Relaxed structures from a DFT study of these cases:
- Mo in place of one Al atom in the top plane of the Al-terminated Al3Ta(110) surface
- Mo in place of one Al atom 1.1 Å below the Al-terminated Al3Ta(110) surface
- Mo in place of one Al atom 4.0 Å below the Al-terminated Al3Ta(110) surface
- Mo in place of one Al atom 5.3 Å below the Al-terminated Al3Ta(110) surface

They can include metastable forms, forms that only their symmetry keeps from distorting, and reference structures, such as a clean host or a free molecule. Many lattices were held, and may come from another functional. Learned potentials proposed many of the starting structures, and made any amorphous part.

A slab (41 Al, 1 Mo and 12 Ta atoms), relaxed in rev-vdW-DF2 with the first 18 atoms held:
54
Lattice="8.5481 0 0 -4.2741 8.1571 0 0 0 24.4" pbc="T T F"
Al 2.137 1.359 5.5
Al 6.411 1.359 5.5
Al -2.137 4.079 5.5
Al 2.137 4.079 5.5
Al -2.137 6.798 5.5
Al 2.137 6.798 5.5
Ta 0 0 6.859
Al 4.274 0 6.859
Al 0 2.719 6.859
Ta 4.274 2.719 6.859
Ta 0 5.438 6.859
Al 4.274 5.438 6.859
Al 2.137 1.359 8.219
Al 6.411 1.359 8.219
Al -2.137 4.079 8.219
Al 2.137 4.079 8.219
Al -2.137 6.798 8.219
Al 2.137 6.798 8.219
Al 0.002 0 9.582
Ta 4.274 0 9.597
Ta -0.002 2.722 9.613
Al 4.275 2.719 9.592
Al 0.003 5.439 9.591
Ta 4.276 5.436 9.613
Al 2.131 1.364 10.939
Al 6.411 1.357 10.947
Al -2.136 6.8 10.947
Al 2.143 6.794 10.939
Al -2.137 4.079 10.952
Al 2.137 4.079 10.955
Ta 0 0 12.29
Al 4.275 0 12.293
Al -0.015 2.721 12.332
Ta 4.263 2.721 12.309
Ta 0.01 5.436 12.308
Al 4.292 5.437 12.332
Al 2.123 1.361 13.629
Al 2.151 6.796 13.629
Al 6.397 1.336 13.66
Al -2.137 4.079 13.679
Al 2.137 4.079 13.667
Al -2.122 6.821 13.661
Ta 4.274 0 14.975
Ta -0.089 2.77 15.049
Ta 4.362 5.389 15.048
Al 0.001 0 15.215
Al 4.328 2.691 15.227
Al -0.053 5.466 15.227
Al 2.155 1.36 16.273
Mo -2.135 4.077 16.327
Al 2.138 4.078 16.338
Al 2.121 6.796 16.273
Al 6.36 1.388 16.384
Al -2.087 6.768 16.383

A slab (41 Al, 1 Mo and 12 Ta atoms), relaxed in rev-vdW-DF2 with the first 18 atoms held:
54
Lattice="8.5481 0 0 -4.2741 8.1571 0 0 0 24.4" pbc="T T F"
Al 2.137 1.359 5.5
Al 6.411 1.359 5.5
Al -2.137 4.079 5.5
Al 2.137 4.079 5.5
Al -2.137 6.798 5.5
Al 2.137 6.798 5.5
Ta 0 0 6.859
Al 4.274 0 6.859
Al 0 2.719 6.859
Ta 4.274 2.719 6.859
Ta 0 5.438 6.859
Al 4.274 5.438 6.859
Al 2.137 1.359 8.219
Al 6.411 1.359 8.219
Al -2.137 4.079 8.219
Al 2.137 4.079 8.219
Al -2.137 6.798 8.219
Al 2.137 6.798 8.219
Al 0 0 9.567
Ta 4.274 0 9.608
Ta 0 2.719 9.614
Al 4.274 2.715 9.594
Al 0 5.442 9.594
Ta 4.274 5.438 9.614
Al 2.138 1.358 10.942
Al 6.41 1.359 10.942
Al -2.135 6.798 10.942
Al 2.136 6.798 10.942
Al -2.137 4.078 10.95
Al 2.137 4.078 10.95
Ta 0 0 12.269
Al 4.275 0 12.33
Al 0 2.738 12.327
Ta 4.274 2.706 12.327
Al 4.274 5.419 12.327
Ta 0 5.45 12.327
Al 2.118 1.368 13.655
Al 6.431 1.368 13.656
Al -2.136 4.079 13.668
Al 2.138 4.078 13.668
Al -2.156 6.789 13.655
Al 2.157 6.788 13.656
Mo 0.001 0 15.047
Ta 4.274 0 15.02
Ta 0.001 2.778 15.051
Ta 4.275 5.378 15.051
Al 4.275 2.679 15.28
Al 0.001 5.477 15.28
Al 2.038 1.321 16.306
Al 6.512 1.32 16.306
Al -2.136 4.078 16.307
Al 2.139 4.079 16.307
Al -2.237 6.836 16.307
Al 2.238 6.836 16.306

A slab (41 Al, 1 Mo and 12 Ta atoms), relaxed in rev-vdW-DF2 with the first 18 atoms held:
54
Lattice="8.5481 0 0 -4.2741 8.1571 0 0 0 24.4" pbc="T T F"
Al 2.137 1.359 5.5
Al 6.411 1.359 5.5
Al -2.137 4.079 5.5
Al 2.137 4.079 5.5
Al -2.137 6.798 5.5
Al 2.137 6.798 5.5
Ta 0 0 6.859
Al 4.274 0 6.859
Al 0 2.719 6.859
Ta 4.274 2.719 6.859
Ta 0 5.438 6.859
Al 4.274 5.438 6.859
Al 2.137 1.359 8.219
Al 6.411 1.359 8.219
Al -2.137 4.079 8.219
Al 2.137 4.079 8.219
Al -2.137 6.798 8.219
Al 2.137 6.798 8.219
Al 0 0.012 9.581
Ta 0 2.734 9.618
Al 4.274 2.707 9.581
Al 0.001 5.438 9.595
Ta 4.274 5.438 9.606
Ta 0 8.142 9.618
Al 2.137 1.359 10.944
Al 6.411 1.359 10.944
Al 2.171 4.079 10.96
Al 6.378 4.08 10.96
Al -2.17 6.796 10.96
Al 2.171 6.796 10.96
Ta 0 0.026 12.304
Al 0.001 2.735 12.32
Ta 4.274 2.693 12.304
Ta 0 5.438 12.312
Al 0.001 8.141 12.32
Mo 4.274 5.438 12.39
Al 2.137 1.359 13.657
Al 6.411 1.36 13.657
Al 2.165 4.08 13.67
Al 6.383 4.08 13.67
Al -2.166 6.796 13.67
Al 2.165 6.796 13.67
Ta 4.274 -0.001 15.016
Ta 0 2.719 15.016
Ta 4.274 5.438 15.094
Al -0.001 5.438 15.212
Al -0.001 0.013 15.286
Al 4.274 2.706 15.285
Al 2.137 1.359 16.311
Al 6.411 1.359 16.311
Al -2.125 4.069 16.329
Al 2.124 4.069 16.33
Al -2.125 6.806 16.329
Al 2.124 6.806 16.329

A slab (41 Al, 1 Mo and 12 Ta atoms), relaxed in rev-vdW-DF2 with the first 18 atoms held:
54
Lattice="8.5481 0 0 -4.2741 8.1571 0 0 0 24.4" pbc="T T F"
Al 2.137 1.359 5.5
Al 6.411 1.359 5.5
Al -2.137 4.079 5.5
Al 2.137 4.079 5.5
Al -2.137 6.798 5.5
Al 2.137 6.798 5.5
Ta 0 0 6.859
Al 4.274 0 6.859
Al 0 2.719 6.859
Ta 4.274 2.719 6.859
Ta 0 5.438 6.859
Al 4.274 5.438 6.859
Al 2.137 1.359 8.219
Al 6.411 1.359 8.219
Al -2.137 4.079 8.219
Al 2.137 4.079 8.219
Al -2.137 6.798 8.219
Al 2.137 6.798 8.219
Al 0 0 9.598
Ta 4.274 0 9.618
Ta 0.048 2.731 9.643
Al 4.196 2.718 9.592
Al 0.078 5.439 9.592
Ta 4.226 5.426 9.643
Al 2.136 1.341 10.966
Al 6.409 1.372 10.956
Al -2.137 4.078 10.952
Mo 2.137 4.078 10.97
Al -2.136 6.785 10.956
Al 2.137 6.815 10.966
Al 4.273 0 12.334
Ta 8.547 0 12.332
Al 0.074 2.717 12.348
Ta 4.223 2.731 12.315
Ta 0.048 5.426 12.315
Al 4.198 5.441 12.348
Al 6.41 4.079 13.65
Al 2.115 1.337 13.696
Al 6.414 1.37 13.666
Al 2.136 4.079 13.697
Al -2.143 6.788 13.665
Al 2.156 6.82 13.696
Ta 4.272 0 15.045
Ta -0.01 2.714 15.06
Ta 4.281 5.443 15.06
Al 8.545 0 15.282
Al 4.259 2.722 15.272
Al 0.012 5.436 15.27
Al 2.134 1.357 16.335
Al 6.405 1.361 16.313
Al 2.134 4.078 16.329
Al 6.409 4.078 16.304
Al -2.135 6.795 16.312
Al 2.136 6.8 16.336
